Relaxed structures from a DFT study of B on C's site at the Si core of the basal 90° Shockley partial in SiC (P63mc)

They can include metastable forms and reference structures, such as a clean host or a free molecule. Learned potentials proposed many of the starting structures, and made any amorphous part.

The defect in the dipole's cell (BC447Si448, charge +2, net moment 1 μB), relaxed in r2SCAN:
896
Lattice="19.5304 -20.1947 -1.4829 17.7455 20.1947 1.5496 0 0 12.3107" pbc="T T T"
C 7.009 -2.975 -0.083
Si 5.329 -2.252 -0.098
C 19.094 -17.971 -0.007
Si 20.897 -17.346 -0.017
C 20.978 -15.453 0.002
C 15.681 -15.425 0.013
Si 17.461 -14.799 0.01
Si 22.774 -14.831 0.003
C 17.496 -12.907 0.024
C 22.812 -12.926 0.024
Si 15.736 -12.272 0.027
Si 21.041 -12.289 0.025
Si 26.388 -12.326 0.044
C 10.43 -10.404 0.03
C 15.736 -10.394 0.038
C 21.052 -10.393 0.039
C 26.399 -10.408 0.047
Si 13.965 -9.771 0.039
Si 19.274 -9.76 0.041
Si 24.62 -9.76 0.043
C 8.649 -7.944 0.006
Si 10.422 -7.349 0.039
C 31.814 -5.328 0.041
Si 6.934 -4.847 -0.031
Si 28.215 -4.648 0.046
C 33.73 -2.817 0.023
C 28.254 -2.724 0.038
Si 31.968 -2.169 0.024
B 26.466 -0.186 0.035
C 13.944 -7.895 0.053
C 19.255 -7.862 0.054
C 24.619 -7.841 0.051
C 29.976 -7.843 0.052
Si 15.7 -7.255 0.058
Si 21.027 -7.233 0.055
Si 26.403 -7.202 0.053
C 10.414 -5.503 0.061
C 15.65 -5.372 0.077
C 20.979 -5.338 0.066
C 26.4 -5.279 0.057
Si 12.141 -4.814 0.081
Si 17.397 -4.727 0.075
Si 22.749 -4.699 0.066
C 12.086 -2.931 0.125
C 17.286 -2.834 0.091
C 22.648 -2.797 0.077
Si 15.487 -2.218 0.109
Si 20.814 -2.192 0.081
Si 26.389 -2.156 0.055
C 15.265 -0.333 0.135
C 20.618 -0.304 0.092
Si 18.789 0.325 0.098
Si 10.321 -2.405 0.154
Si 13.433 0.279 0.187
C 9.898 -0.573 0.45
C 8.309 -0.557 1.102
Si 7.889 -2.389 1.442
C 2.918 -0.317 1.43
Si 4.752 0.292 1.375
C 4.932 2.182 1.438
Si 6.775 2.764 1.441
Si 18.241 -17.331 1.534
C 23.652 -15.475 1.537
C 18.322 -15.441 1.546
Si 20.108 -14.813 1.544
Si 7.767 -7.342 1.539
C 7.779 -5.489 1.522
C 4.431 -2.873 1.454
Si 2.706 -2.213 1.463
C 34.872 -0.294 1.545
C 29.578 -0.221 1.508
Si 36.678 0.333 1.535
Si 31.419 0.388 1.536
C 6.817 4.672 1.495
Si 10.432 10.421 1.543
C 15.798 12.309 1.535
C 21.099 12.288 1.536
Si 17.583 12.932 1.532
Si 22.87 12.894 1.536
Si 12.243 12.959 1.534
C 17.639 14.826 1.515
C 22.906 14.768 1.515
Si 14.1 15.476 1.519
Si 19.432 15.454 1.508
C 19.545 17.351 1.48
Si 17.802 17.995 1.489
Si 14.836 -14.767 1.555
C 25.486 -12.952 1.576
C 14.856 -12.89 1.565
C 20.148 -12.914 1.561
Si 13.094 -12.259 1.566
Si 18.383 -12.281 1.564
Si 23.711 -12.302 1.568
C 13.089 -10.398 1.575
C 18.389 -10.393 1.577
C 23.725 -10.396 1.579
Si 11.315 -9.795 1.572
Si 16.615 -9.761 1.58
Si 21.944 -9.759 1.58
Si 27.292 -9.765 1.589
C 11.304 -7.938 1.579
C 16.591 -7.872 1.594
C 21.933 -7.852 1.591
C 27.299 -7.836 1.592
Si 13.056 -7.291 1.593
Si 18.356 -7.242 1.596
Si 23.713 -7.218 1.591
Si 29.087 -7.205 1.595
C 13.022 -5.42 1.616
C 18.302 -5.353 1.61
C 23.681 -5.312 1.598
C 29.107 -5.277 1.594
Si 9.543 -4.912 1.602
Si 14.756 -4.749 1.62
Si 20.061 -4.716 1.607
Si 25.465 -4.659 1.595
Si 30.932 -4.686 1.583
C 14.657 -2.857 1.647
C 19.949 -2.82 1.615
C 31.008 -2.774 1.573
C 25.409 -2.742 1.596
Si 18.135 -2.203 1.627
Si 23.545 -2.163 1.599
Si 34.667 -2.191 1.558
Si 29.221 -2.119 1.566
C 17.939 -0.316 1.636
C 23.349 -0.267 1.608
Si 21.473 0.349 1.613
C 10.512 2.084 1.646
C 15.948 2.202 1.633
C 21.274 2.234 1.607
C 31.567 2.273 1.555
C 26.433 2.431 1.631
Si 12.307 2.767 1.64
Si 17.708 2.839 1.616
Si 22.998 2.898 1.606
Si 33.357 2.886 1.552
Si 28.167 3.05 1.574
C 12.24 4.669 1.598
C 17.621 4.727 1.594
C 22.931 4.772 1.588
C 28.18 4.884 1.571
Si 8.626 5.28 1.56
Si 14.023 5.328 1.594
Si 19.382 5.37 1.587
Si 24.667 5.45 1.581
Si 29.95 5.467 1.569
C 8.636 7.211 1.553
C 13.995 7.236 1.573
C 19.343 7.261 1.572
C 24.646 7.312 1.573
C 29.955 7.329 1.576
Si 12.206 7.856 1.566
Si 17.559 7.881 1.57
Si 22.869 7.906 1.571
Si 28.183 7.94 1.576
C 12.209 9.77 1.55
C 17.551 9.772 1.555
C 22.857 9.774 1.559
Si 15.776 10.405 1.551
Si 21.088 10.404 1.553
Si 26.398 10.392 1.566
C 9.558 -3.084 1.665
Si 12.87 -2.258 1.673
Si 16.116 0.31 1.661
C 12.582 -0.377 1.754
Si 26.628 0.621 1.782
Si 10.707 0.186 1.888
Si 7.49 0.207 2.75
C 5.614 -0.359 2.885
Si 6.934 -4.847 3.046
C 7.009 -2.975 2.995
Si 5.329 -2.252 2.98
Si 2.063 0.321 2.981
Si 28.937 0.579 3.025
C 7.683 2.103 2.97
C 2.231 2.212 3
Si 4.051 2.823 2.987
Si 5.928 5.326 3.036
Si 22.067 15.426 3.045
C 16.888 17.362 3.035
C 19.088 -17.97 3.072
Si 20.894 -17.346 3.061
C 20.977 -15.453 3.079
C 15.685 -15.422 3.09
Si 17.463 -14.797 3.088
Si 22.773 -14.831 3.08
C 17.497 -12.906 3.101
C 22.812 -12.926 3.102
Si 15.738 -12.269 3.105
Si 21.041 -12.289 3.102
Si 26.388 -12.325 3.122
C 10.43 -10.406 3.108
C 15.737 -10.393 3.117
C 21.052 -10.393 3.116
C 26.399 -10.407 3.125
Si 13.965 -9.771 3.118
Si 19.274 -9.76 3.119
Si 24.62 -9.759 3.121
C 8.649 -7.944 3.084
C 13.944 -7.895 3.13
C 19.255 -7.862 3.132
C 24.618 -7.839 3.129
C 29.977 -7.844 3.135
Si 10.422 -7.348 3.117
Si 15.7 -7.255 3.136
Si 21.027 -7.233 3.131
Si 26.402 -7.199 3.129
C 10.414 -5.502 3.139
C 20.979 -5.337 3.141
C 26.391 -5.272 3.134
C 31.815 -5.327 3.123
Si 22.749 -4.697 3.135
Si 28.188 -4.616 3.122
C 22.65 -2.793 3.134
C 33.731 -2.816 3.102
C 28.186 -2.634 3.11
Si 20.813 -2.19 3.147
Si 31.97 -2.166 3.103
Si 26.27 -2.107 3.149
C 20.618 -0.302 3.146
C 32.227 -0.269 3.073
Si 34.033 0.349 3.079
C 34.194 2.239 3.088
C 29.007 2.411 3.105
Si 9.545 2.689 3.137
Si 20.364 2.857 3.144
Si 30.781 2.963 3.1
C 9.528 4.622 3.116
C 14.94 4.708 3.137
C 20.283 4.74 3.128
C 30.81 4.825 3.105
C 25.547 4.857 3.128
Si 11.322 5.291 3.128
Si 16.711 5.354 3.129
Si 22.031 5.394 3.124
Si 27.301 5.492 3.112
C 11.312 7.214 3.107
C 16.674 7.252 3.111
C 21.999 7.275 3.111
C 27.297 7.342 3.113
Si 9.531 7.854 3.093
Si 14.886 7.869 3.109
Si 20.219 7.89 3.109
Si 25.52 7.928 3.112
C 9.539 9.777 3.082
C 14.884 9.77 3.093
C 20.208 9.772 3.095
C 25.511 9.783 3.106
Si 13.106 10.407 3.088
Si 18.437 10.406 3.091
Si 23.737 10.396 3.096
C 13.127 12.321 3.076
C 18.456 12.302 3.074
C 23.739 12.266 3.08
Si 14.92 12.939 3.073
Si 20.232 12.923 3.071
C 14.973 14.838 3.06
C 20.285 14.811 3.052
Si 16.777 15.463 3.053
C 15.65 -5.372 3.154
Si 12.141 -4.814 3.159
Si 17.397 -4.726 3.152
C 12.087 -2.93 3.203
C 17.286 -2.834 3.166
Si 10.321 -2.405 3.232
Si 15.487 -2.218 3.185
C 15.265 -0.333 3.209
Si 18.788 0.326 3.163
Si 24.091 0.394 3.187
C 13.251 2.17 3.19
C 18.619 2.216 3.155
C 23.88 2.273 3.151
Si 15.024 2.817 3.168
Si 25.563 3.013 3.159
C 25.952 -0.217 3.274
Si 13.433 0.279 3.264
C 9.899 -0.573 3.528
C 8.309 -0.557 4.179
C 4.431 -2.873 4.532
Si 7.89 -2.389 4.52
Si 2.707 -2.212 4.541
C 2.921 -0.318 4.509
C 29.632 -0.21 4.545
Si 4.753 0.292 4.454
C 4.932 2.182 4.516
Si 6.776 2.764 4.519
Si 18.236 -17.331 4.615
C 23.651 -15.475 4.615
C 18.32 -15.442 4.625
Si 14.834 -14.767 4.631
Si 20.107 -14.813 4.622
C 14.856 -12.889 4.642
C 20.148 -12.915 4.638
Si 13.094 -12.261 4.645
Si 18.383 -12.281 4.642
Si 23.711 -12.302 4.645
Si 11.315 -9.796 4.649
Si 7.767 -7.342 4.616
C 7.779 -5.489 4.6
C 30.992 -2.77 4.645
Si 34.656 -2.188 4.639
Si 29.208 -2.086 4.63
C 34.842 -0.29 4.633
Si 36.666 0.334 4.618
Si 31.421 0.392 4.602
C 31.583 2.278 4.63
Si 33.362 2.889 4.63
Si 28.163 3.054 4.648
C 6.817 4.672 4.573
C 28.178 4.887 4.643
Si 8.626 5.28 4.637
Si 29.951 5.469 4.645
C 8.636 7.211 4.631
C 19.342 7.261 4.649
Si 12.206 7.856 4.644
Si 17.559 7.881 4.648
Si 22.867 7.907 4.649
C 12.209 9.77 4.629
C 17.551 9.772 4.633
C 22.857 9.774 4.637
Si 10.432 10.421 4.623
Si 15.776 10.406 4.629
Si 21.087 10.404 4.631
Si 26.398 10.392 4.644
C 15.798 12.309 4.615
C 21.098 12.288 4.614
Si 17.583 12.932 4.611
Si 22.87 12.894 4.614
Si 12.244 12.96 4.615
C 17.64 14.826 4.596
C 22.906 14.769 4.592
Si 14.1 15.477 4.599
Si 19.432 15.454 4.587
C 19.546 17.351 4.56
Si 17.802 17.995 4.57
C 17.989 19.892 4.558
C 25.486 -12.952 4.654
C 13.089 -10.4 4.654
C 18.389 -10.393 4.655
C 23.724 -10.395 4.657
Si 16.616 -9.76 4.658
Si 21.942 -9.76 4.657
Si 27.292 -9.763 4.667
C 11.304 -7.938 4.656
C 16.592 -7.872 4.672
C 21.93 -7.853 4.669
C 27.297 -7.832 4.668
Si 13.057 -7.291 4.671
Si 18.356 -7.241 4.673
Si 23.708 -7.22 4.668
Si 29.082 -7.194 4.669
C 13.023 -5.419 4.694
C 18.302 -5.353 4.687
C 23.67 -5.315 4.675
C 29.095 -5.254 4.664
Si 9.543 -4.912 4.679
Si 14.757 -4.749 4.698
Si 20.061 -4.715 4.682
Si 25.449 -4.667 4.671
Si 30.924 -4.677 4.658
C 9.558 -3.084 4.743
C 14.659 -2.857 4.724
C 19.949 -2.818 4.688
C 25.362 -2.757 4.674
Si 18.135 -2.201 4.702
Si 23.498 -2.172 4.682
C 17.937 -0.315 4.707
C 23.24 -0.283 4.691
Si 16.115 0.31 4.735
Si 21.422 0.344 4.693
C 10.513 2.084 4.723
C 15.946 2.202 4.709
C 21.256 2.233 4.687
C 26.429 2.412 4.684
Si 12.307 2.767 4.717
Si 17.705 2.839 4.692
Si 22.982 2.893 4.682
C 12.24 4.669 4.675
C 17.62 4.726 4.67
C 22.925 4.77 4.666
Si 14.023 5.328 4.671
Si 19.379 5.37 4.664
Si 24.66 5.452 4.664
C 13.995 7.236 4.651
C 24.645 7.313 4.655
C 29.955 7.33 4.653
Si 28.182 7.936 4.654
Si 12.872 -2.258 4.751
C 12.585 -0.376 4.831
Si 26.633 0.574 4.868
Si 10.708 0.186 4.966
Si 7.491 0.207 5.828
C 5.615 -0.359 5.963
Si 28.771 0.577 5.978
C 7.684 2.103 6.047
C 19.087 -17.97 6.15
Si 20.893 -17.347 6.139
Si 6.934 -4.847 6.124
C 7.009 -2.976 6.072
Si 5.33 -2.251 6.058
Si 2.062 0.321 6.058
C 2.23 2.212 6.077
Si 4.05 2.823 6.064
Si 5.927 5.326 6.114
Si 20.233 12.923 6.149
C 14.971 14.841 6.141
C 20.286 14.811 6.13
Si 22.068 15.426 6.123
Si 16.774 15.465 6.133
C 16.881 17.366 6.115
C 20.976 -15.453 6.157
C 15.68 -15.422 6.169
Si 17.46 -14.799 6.166
Si 22.772 -14.831 6.158
C 17.497 -12.907 6.179
C 22.811 -12.926 6.179
Si 15.738 -12.269 6.183
Si 21.04 -12.289 6.18
Si 26.387 -12.325 6.199
C 10.43 -10.408 6.185
C 15.737 -10.392 6.194
C 21.051 -10.394 6.194
C 26.398 -10.406 6.202
Si 13.966 -9.771 6.195
Si 19.273 -9.76 6.197
Si 24.618 -9.759 6.199
C 8.649 -7.944 6.161
C 13.944 -7.895 6.208
C 19.253 -7.863 6.21
C 24.615 -7.839 6.206
C 29.973 -7.836 6.209
Si 10.422 -7.348 6.194
Si 15.7 -7.254 6.214
Si 21.024 -7.235 6.21
Si 26.399 -7.199 6.207
C 10.414 -5.502 6.217
C 15.651 -5.371 6.232
C 20.973 -5.34 6.22
C 26.381 -5.273 6.209
C 31.804 -5.316 6.203
Si 12.142 -4.814 6.236
Si 17.399 -4.725 6.23
Si 22.74 -4.703 6.217
Si 28.173 -4.604 6.195
C 17.29 -2.831 6.245
C 22.629 -2.802 6.221
C 33.709 -2.805 6.181
C 28.15 -2.617 6.177
Si 20.797 -2.189 6.229
Si 31.937 -2.157 6.185
Si 26.214 -2.123 6.221
C 20.579 -0.302 6.229
C 32.152 -0.258 6.182
Si 18.771 0.325 6.244
Si 23.983 0.378 6.25
Si 33.999 0.356 6.175
C 18.609 2.216 6.233
C 34.186 2.241 6.171
C 23.867 2.268 6.225
C 29.009 2.406 6.159
Si 9.546 2.689 6.215
Si 15.024 2.817 6.247
Si 20.353 2.858 6.222
Si 25.563 2.991 6.203
Si 30.768 2.961 6.165
C 9.528 4.622 6.194
C 14.94 4.708 6.215
C 20.278 4.741 6.205
C 25.548 4.839 6.207
C 30.809 4.825 6.179
Si 11.322 5.291 6.206
Si 16.712 5.354 6.207
Si 22.025 5.395 6.201
Si 27.303 5.48 6.191
C 11.312 7.214 6.185
C 16.674 7.251 6.189
C 21.996 7.275 6.189
C 27.296 7.334 6.192
Si 9.531 7.854 6.171
Si 14.886 7.87 6.187
Si 20.218 7.891 6.186
Si 25.52 7.93 6.19
C 9.537 9.777 6.16
C 14.884 9.77 6.171
C 20.207 9.772 6.172
C 25.513 9.783 6.183
Si 13.106 10.409 6.167
Si 18.437 10.407 6.169
Si 23.737 10.396 6.174
C 13.126 12.325 6.156
C 18.456 12.302 6.152
C 23.739 12.266 6.157
Si 14.919 12.941 6.153
C 12.087 -2.93 6.281
Si 10.322 -2.405 6.309
Si 15.489 -2.217 6.263
C 15.269 -0.332 6.288
C 25.781 -0.252 6.277
Si 13.435 0.279 6.342
C 13.252 2.17 6.268
C 9.899 -0.573 6.606
C 8.31 -0.557 7.257
Si 4.754 0.292 7.531
C 4.431 -2.873 7.609
Si 7.89 -2.389 7.598
Si 2.707 -2.212 7.618
C 2.92 -0.318 7.585
C 4.932 2.182 7.593
Si 6.776 2.764 7.596
C 19.545 17.352 7.638
Si 17.801 17.996 7.647
C 17.987 19.892 7.634
Si 18.233 -17.332 7.691
C 23.652 -15.475 7.693
C 18.318 -15.442 7.703
Si 14.835 -14.765 7.711
Si 20.106 -14.813 7.7
C 25.486 -12.952 7.731
C 14.857 -12.888 7.72
C 20.147 -12.915 7.716
Si 13.094 -12.262 7.721
Si 18.382 -12.282 7.72
Si 23.71 -12.302 7.723
C 13.089 -10.4 7.73
C 18.388 -10.393 7.733
C 23.724 -10.396 7.734
Si 11.315 -9.796 7.726
Si 16.615 -9.761 7.736
Si 21.942 -9.761 7.735
Si 27.291 -9.763 7.744
C 11.304 -7.938 7.734
C 21.928 -7.855 7.746
C 27.295 -7.832 7.745
Si 7.767 -7.342 7.694
Si 13.057 -7.291 7.748
Si 23.705 -7.223 7.747
Si 29.078 -7.19 7.745
C 7.78 -5.489 7.677
C 29.083 -5.246 7.739
Si 30.906 -4.66 7.734
C 30.946 -2.734 7.722
Si 34.653 -2.187 7.713
Si 29.126 -2.068 7.724
C 34.843 -0.29 7.703
C 29.294 -0.157 7.683
Si 36.664 0.334 7.692
Si 31.312 0.429 7.703
C 31.558 2.29 7.712
C 26.451 2.351 7.745
Si 33.35 2.889 7.71
Si 28.195 3.013 7.721
C 6.817 4.672 7.651
C 22.92 4.772 7.74
C 28.177 4.857 7.724
Si 8.626 5.28 7.715
Si 14.023 5.328 7.749
Si 19.379 5.37 7.744
Si 24.655 5.456 7.733
Si 29.95 5.459 7.724
C 8.635 7.211 7.709
C 13.994 7.236 7.728
C 19.342 7.261 7.728
C 24.642 7.315 7.727
C 29.952 7.323 7.731
Si 12.205 7.857 7.722
Si 17.559 7.881 7.726
Si 22.866 7.908 7.725
Si 28.182 7.935 7.73
C 12.208 9.771 7.706
C 17.551 9.772 7.71
C 22.856 9.775 7.714
Si 10.431 10.425 7.699
Si 15.776 10.406 7.707
Si 21.087 10.404 7.709
Si 26.398 10.392 7.722
C 15.799 12.31 7.693
C 21.099 12.288 7.691
Si 17.583 12.933 7.689
Si 22.871 12.894 7.692
Si 12.24 12.966 7.693
C 17.64 14.827 7.673
C 22.907 14.768 7.67
Si 14.091 15.484 7.677
Si 19.432 15.454 7.665
C 16.591 -7.872 7.75
Si 18.355 -7.241 7.751
C 13.023 -5.419 7.771
C 18.302 -5.352 7.766
C 23.665 -5.319 7.756
Si 9.543 -4.912 7.757
Si 14.757 -4.748 7.776
Si 20.061 -4.714 7.764
Si 25.443 -4.676 7.752
C 9.558 -3.084 7.82
C 14.659 -2.856 7.802
C 19.95 -2.817 7.776
C 25.346 -2.772 7.756
Si 12.872 -2.258 7.828
Si 18.135 -2.2 7.785
Si 23.479 -2.17 7.765
C 17.938 -0.314 7.796
C 23.173 -0.284 7.772
Si 16.116 0.31 7.819
Si 21.391 0.341 7.774
Si 26.379 0.538 7.777
C 10.513 2.084 7.801
C 15.946 2.202 7.79
C 21.246 2.233 7.762
Si 12.308 2.767 7.795
Si 17.704 2.839 7.773
Si 22.971 2.896 7.754
C 12.24 4.669 7.753
C 17.619 4.726 7.75
C 12.585 -0.376 7.909
Si 10.709 0.186 8.044
Si 7.491 0.207 8.905
C 5.615 -0.359 9.04
C 7.009 -2.976 9.15
Si 5.33 -2.251 9.135
Si 2.063 0.321 9.133
C 7.684 2.103 9.125
Si 4.05 2.823 9.141
C 19.088 -17.971 9.225
Si 20.894 -17.347 9.215
C 20.976 -15.454 9.235
C 15.68 -15.425 9.248
Si 17.459 -14.799 9.246
Si 22.773 -14.831 9.236
C 8.649 -7.944 9.239
Si 6.934 -4.847 9.202
C 32.144 -0.258 9.229
Si 33.993 0.355 9.233
C 2.23 2.211 9.154
C 34.18 2.24 9.247
Si 5.928 5.326 9.191
Si 9.53 7.854 9.248
C 9.537 9.777 9.236
C 14.883 9.77 9.248
C 20.208 9.772 9.25
Si 13.106 10.409 9.243
Si 18.437 10.407 9.246
C 13.127 12.324 9.23
C 18.457 12.302 9.23
C 23.74 12.265 9.235
Si 14.919 12.942 9.228
Si 20.233 12.923 9.227
C 14.97 14.843 9.215
C 20.286 14.811 9.207
Si 22.068 15.426 9.201
Si 16.774 15.466 9.208
C 16.879 17.366 9.19
C 17.496 -12.908 9.258
C 22.811 -12.926 9.257
Si 15.736 -12.271 9.261
Si 21.04 -12.29 9.258
Si 26.388 -12.325 9.277
C 10.43 -10.407 9.262
C 15.736 -10.394 9.273
C 21.052 -10.394 9.272
C 26.398 -10.407 9.28
Si 13.965 -9.771 9.272
Si 19.274 -9.76 9.274
Si 24.619 -9.76 9.276
C 13.944 -7.895 9.285
C 19.253 -7.863 9.288
C 24.615 -7.841 9.284
C 29.975 -7.842 9.28
Si 10.422 -7.349 9.272
Si 15.7 -7.254 9.291
Si 21.025 -7.234 9.288
Si 26.399 -7.201 9.286
C 10.414 -5.502 9.294
C 15.65 -5.371 9.31
C 20.976 -5.338 9.3
C 26.382 -5.276 9.289
C 31.807 -5.319 9.267
Si 12.141 -4.814 9.314
Si 17.398 -4.726 9.309
Si 22.745 -4.7 9.302
Si 28.174 -4.611 9.284
C 17.288 -2.832 9.325
C 22.642 -2.796 9.319
C 33.711 -2.806 9.251
C 28.15 -2.624 9.283
Si 15.488 -2.217 9.342
Si 20.806 -2.188 9.319
Si 31.939 -2.158 9.251
Si 26.213 -2.129 9.295
C 20.598 -0.301 9.334
C 25.75 -0.268 9.252
Si 18.779 0.326 9.336
Si 23.982 0.376 9.295
C 13.252 2.17 9.346
C 18.614 2.216 9.316
C 23.867 2.269 9.284
C 29.023 2.426 9.271
Si 9.546 2.689 9.293
Si 15.024 2.817 9.326
Si 20.358 2.858 9.303
Si 25.557 3.008 9.277
Si 30.773 2.969 9.263
C 9.528 4.622 9.271
C 14.94 4.708 9.293
C 20.281 4.741 9.286
C 30.813 4.83 9.264
C 25.545 4.85 9.259
Si 11.321 5.291 9.283
Si 16.711 5.354 9.286
Si 22.028 5.396 9.279
Si 27.304 5.481 9.263
C 11.312 7.214 9.262
C 16.674 7.252 9.267
C 21.998 7.276 9.266
C 27.297 7.334 9.267
Si 14.886 7.87 9.264
Si 20.219 7.891 9.264
Si 25.521 7.926 9.265
C 25.512 9.781 9.26
Si 23.737 10.395 9.251
C 12.087 -2.93 9.358
Si 10.322 -2.405 9.387
C 15.268 -0.333 9.368
Si 13.434 0.279 9.421
Si 28.778 0.597 9.38
C 9.899 -0.573 9.683
C 8.309 -0.557 10.335
Si 4.754 0.292 10.608
Si 26.696 0.624 10.553
C 4.431 -2.873 10.686
Si 7.89 -2.389 10.675
Si 2.707 -2.213 10.695
C 2.921 -0.318 10.661
C 4.932 2.182 10.671
Si 6.776 2.764 10.674
C 6.817 4.672 10.728
C 17.639 14.827 10.749
C 22.907 14.768 10.748
Si 14.092 15.483 10.75
Si 19.431 15.454 10.741
C 19.544 17.352 10.714
Si 17.801 17.995 10.723
C 17.988 19.892 10.707
Si 18.24 -17.332 10.769
C 23.652 -15.475 10.77
C 18.321 -15.442 10.78
Si 14.826 -14.778 10.788
Si 20.108 -14.813 10.778
C 25.486 -12.952 10.809
C 14.851 -12.896 10.798
C 20.148 -12.915 10.794
Si 13.093 -12.259 10.8
Si 18.383 -12.281 10.798
Si 23.711 -12.303 10.801
C 13.089 -10.398 10.809
C 18.389 -10.393 10.811
C 23.725 -10.396 10.812
Si 11.315 -9.795 10.804
Si 16.615 -9.761 10.814
Si 21.943 -9.76 10.813
Si 27.292 -9.765 10.822
C 11.304 -7.938 10.811
C 16.591 -7.872 10.828
C 21.931 -7.854 10.824
C 27.298 -7.836 10.823
Si 7.767 -7.342 10.771
Si 13.057 -7.291 10.826
Si 18.356 -7.242 10.829
Si 23.709 -7.221 10.826
Si 29.085 -7.203 10.818
C 7.779 -5.489 10.755
C 13.023 -5.419 10.849
C 18.302 -5.353 10.844
C 23.674 -5.317 10.836
C 29.103 -5.276 10.808
Si 9.543 -4.912 10.834
Si 20.061 -4.715 10.842
Si 25.456 -4.67 10.836
Si 30.928 -4.684 10.809
C 31.001 -2.777 10.796
Si 34.655 -2.189 10.786
Si 29.218 -2.108 10.809
C 34.843 -0.292 10.769
C 29.603 -0.223 10.83
Si 36.666 0.334 10.763
Si 31.393 0.385 10.806
C 21.267 2.234 10.844
C 31.568 2.272 10.799
C 26.427 2.439 10.783
Si 22.991 2.899 10.828
Si 33.351 2.885 10.794
Si 28.163 3.06 10.793
C 12.24 4.669 10.831
C 17.621 4.727 10.829
C 22.929 4.773 10.817
C 28.181 4.891 10.808
Si 8.626 5.28 10.792
Si 14.023 5.328 10.827
Si 19.381 5.37 10.822
Si 24.667 5.446 10.813
Si 29.951 5.469 10.802
C 8.635 7.211 10.786
C 13.995 7.236 10.806
C 19.343 7.261 10.806
C 24.648 7.309 10.806
C 29.956 7.33 10.81
Si 12.205 7.856 10.799
Si 17.559 7.881 10.804
Si 22.87 7.905 10.803
Si 28.183 7.936 10.808
C 12.209 9.77 10.783
C 17.551 9.772 10.788
C 22.858 9.773 10.792
Si 10.431 10.422 10.774
Si 15.776 10.406 10.784
Si 21.088 10.403 10.786
Si 26.398 10.392 10.799
C 15.799 12.31 10.768
C 21.099 12.288 10.769
Si 17.583 12.933 10.766
Si 22.871 12.894 10.769
Si 12.241 12.964 10.763
Si 14.756 -4.749 10.853
C 9.558 -3.084 10.898
C 14.658 -2.857 10.88
C 19.949 -2.819 10.856
C 25.387 -2.763 10.853
Si 12.871 -2.258 10.906
Si 18.135 -2.202 10.864
Si 23.527 -2.169 10.86
C 17.938 -0.315 10.877
C 23.295 -0.273 10.883
Si 16.115 0.31 10.898
Si 21.446 0.348 10.871
C 10.513 2.084 10.879
C 15.947 2.202 10.868
Si 12.307 2.767 10.873
Si 17.707 2.839 10.852
C 12.584 -0.376 10.987
Si 10.708 0.186 11.122
Si 7.49 0.207 11.983
C 5.614 -0.359 12.118
Si 2.063 0.321 12.21
C 7.683 2.103 12.203
C 2.231 2.211 12.231
Si 4.051 2.823 12.219
C 32.229 -0.274 12.323
Si 34.032 0.348 12.322
Si 28.77 0.5 12.319
C 34.194 2.237 12.326
C 28.949 2.356 12.336
Si 30.742 2.933 12.332
C 9.528 4.622 12.349
C 30.794 4.805 12.34
Si 5.928 5.326 12.269
Si 27.305 5.493 12.346
C 11.312 7.214 12.34
C 16.674 7.252 12.345
C 22 7.274 12.344
C 27.298 7.343 12.348
Si 9.531 7.854 12.325
Si 14.886 7.87 12.342
Si 20.22 7.89 12.342
Si 25.521 7.929 12.344
C 9.538 9.777 12.314
C 14.883 9.77 12.325
C 20.208 9.771 12.328
C 25.512 9.783 12.338
Si 13.105 10.409 12.319
Si 18.438 10.406 12.324
Si 23.737 10.396 12.329
C 13.126 12.324 12.305
C 18.456 12.302 12.307
C 23.739 12.266 12.313
Si 14.919 12.941 12.304
Si 20.233 12.922 12.304
C 14.97 14.841 12.289
C 20.286 14.811 12.284
Si 22.068 15.426 12.278
Si 16.774 15.465 12.285
C 16.881 17.365 12.266
Si 24.16 0.449 12.383
C 13.251 2.17 12.424
C 18.621 2.216 12.391
C 23.889 2.297 12.371
Si 9.545 2.689 12.37
Si 15.024 2.817 12.403
Si 20.367 2.858 12.38
Si 25.591 2.99 12.355
C 14.94 4.708 12.371
C 20.284 4.741 12.362
C 25.559 4.843 12.354
Si 11.321 5.291 12.361
Si 16.712 5.354 12.363
Si 22.033 5.393 12.357
C 17.989 19.891 13.782
